Relaxed surfaces of La3O3Se (C2/m)

Miller indices refer to the conventional cell with roughly a = 14.0 Å, b = 4.0 Å, c = 12.1 Å, beta = 117.7°. A slab's termination, or an adsorbate's site, needn't be the most stable one. Unless it was free, the lattice is the bulk crystal's, which may come from another functional.

A (100) slab (12 La, 12 O and 4 Se atoms), relaxed in r2SCAN:
28
Lattice="4.022 0 0 0 12.0548 0 0 0 26.4163" pbc="T T F"
O 0 11.148 8.043
La 0 6.553 8.551
La 0 1.402 8.724
Se 2.011 4.086 8.823
La 2.011 10.289 8.774
O 2.011 7.795 8.996
O 2.011 0.52 9.458
O 0 6.442 10.757
O 0 1.739 10.986
La 0 4.116 11.552
La 2.011 7.521 11.602
Se 0 10.155 11.633
La 2.011 0.893 11.843
O 2.011 3.095 12.514
O 2.011 8.025 13.902
La 2.011 10.227 14.574
Se 0 0.965 14.784
La 2.011 3.599 14.815
La 0 7.005 14.865
O 0 9.381 15.431
O 0 4.678 15.659
O 2.011 10.6 16.959
O 2.011 3.326 17.42
La 2.011 0.832 17.642
Se 2.011 7.034 17.593
La 0 9.719 17.692
La 0 4.567 17.865
O 0 12.027 18.373

A (201) slab (18 La, 18 O and 6 Se atoms), relaxed in r2SCAN with the first 16 atoms held:
42
Lattice="4.022 0 0 2.011 16.5017 0 0 0 28.8954" pbc="T T F"
La 4.022 1.221 12.051
La 4.022 11.021 12.332
O 2.011 9.722 12.795
O 4.022 13.405 12.753
La 2.011 4.3 13.097
O 4.022 3.145 13.509
La 2.011 14.172 13.764
Se 4.022 6.797 14.211
Se 2.011 0.122 14.684
La 2.011 9.248 15.132
O 2.011 3.773 15.387
La 4.022 2.619 15.798
O 4.022 10.016 16.143
O 2.011 13.698 16.101
La 4.022 12.399 16.563
La 2.011 5.698 16.844
La 4.022 0.262 8.02
La 4.022 9.772 8.68
O 4.022 15.854 8.684
O 2.011 8.728 8.865
La 2.011 3.23 9.477
O 4.022 1.909 9.583
Se 2.011 12.025 9.918
La 4.022 14.382 10.522
Se 4.022 5.372 10.595
O 4.022 9.083 10.819
La 2.011 7.943 11.169
O 2.011 15.371 11.393
O 2.011 2.332 11.585
O 4.022 4.586 17.31
O 2.011 8.05 17.502
La 2.011 15.477 17.726
O 4.022 14.337 18.076
Se 2.011 1.546 18.301
La 4.022 9.038 18.374
Se 2.011 11.396 18.978
O 2.011 5.009 19.312
La 4.022 3.689 19.418
O 2.011 14.693 20.03
O 4.022 7.566 20.211
La 4.022 13.649 20.216
La 2.011 6.657 20.875

A (40-1) slab (18 La, 18 O and 6 Se atoms), relaxed in r2SCAN:
42
Lattice="4.022 0 0 2.011 21.7574 0 0 0 25.7926" pbc="T T F"
O 4.022 1.215 7.805
La 4.022 3.526 8.024
La 2.011 0.431 8.632
Se 4.022 12.731 8.944
O 2.011 2.83 8.982
La 2.011 10.531 9.143
La 4.022 7.022 9.966
O 4.022 9.352 9.997
La 2.011 18.758 9.969
O 4.022 20.149 10.028
O 4.022 4.555 10.118
Se 4.022 16.628 10.917
La 2.011 3.954 11.092
O 2.011 6.497 11.168
O 2.011 11.193 11.298
La 2.011 13.761 11.258
Se 4.022 1.372 11.821
O 2.011 19.461 12.212
La 4.022 10.706 12.32
La 4.022 20.775 12.336
O 4.022 13.061 12.388
O 2.011 14.815 13.404
La 2.011 7.1 13.457
La 2.011 17.17 13.472
O 4.022 8.415 13.581
Se 4.022 4.746 13.971
La 4.022 14.114 14.535
O 4.022 16.682 14.495
O 4.022 21.378 14.624
La 2.011 2.164 14.7
Se 2.011 11.248 14.876
O 4.022 1.563 15.675
O 2.011 7.726 15.765
La 4.022 9.118 15.824
O 2.011 18.523 15.795
La 2.011 20.853 15.827
La 4.022 17.345 16.649
O 2.011 3.288 16.811
Se 2.011 15.144 16.849
La 2.011 5.687 17.161
La 4.022 2.592 17.769
O 4.022 4.903 17.988

A (20-1) slab (12 La, 12 O and 4 Se atoms), relaxed in r2SCAN:
28
Lattice="4.022 0 0 2.011 10.7575 0 0 0 30.5483" pbc="T T F"
Se 4.022 4.765 8.42
La 2.011 2.692 9.295
La 2.011 6.387 10.262
O 4.022 1.952 10.507
O 2.011 4.058 11.137
La 2.011 10.451 11.24
O 4.022 6.14 11.568
O 2.011 8.159 12.006
La 4.022 3.834 12.23
O 4.022 10.285 12.553
La 4.022 7.827 13.136
O 4.022 2.143 14.063
La 2.011 0.855 14.485
Se 2.011 5.571 14.684
Se 2.011 9.626 15.865
La 4.022 3.585 16.063
O 2.011 2.297 16.485
La 4.022 7.37 17.412
O 4.022 4.912 17.995
La 2.011 0.606 18.318
O 2.011 7.038 18.542
O 4.022 9.057 18.98
La 2.011 4.747 19.308
O 4.022 0.382 19.412
O 2.011 2.488 20.041
La 2.011 8.811 20.286
La 4.022 1.748 21.254
Se 4.022 10.432 22.128
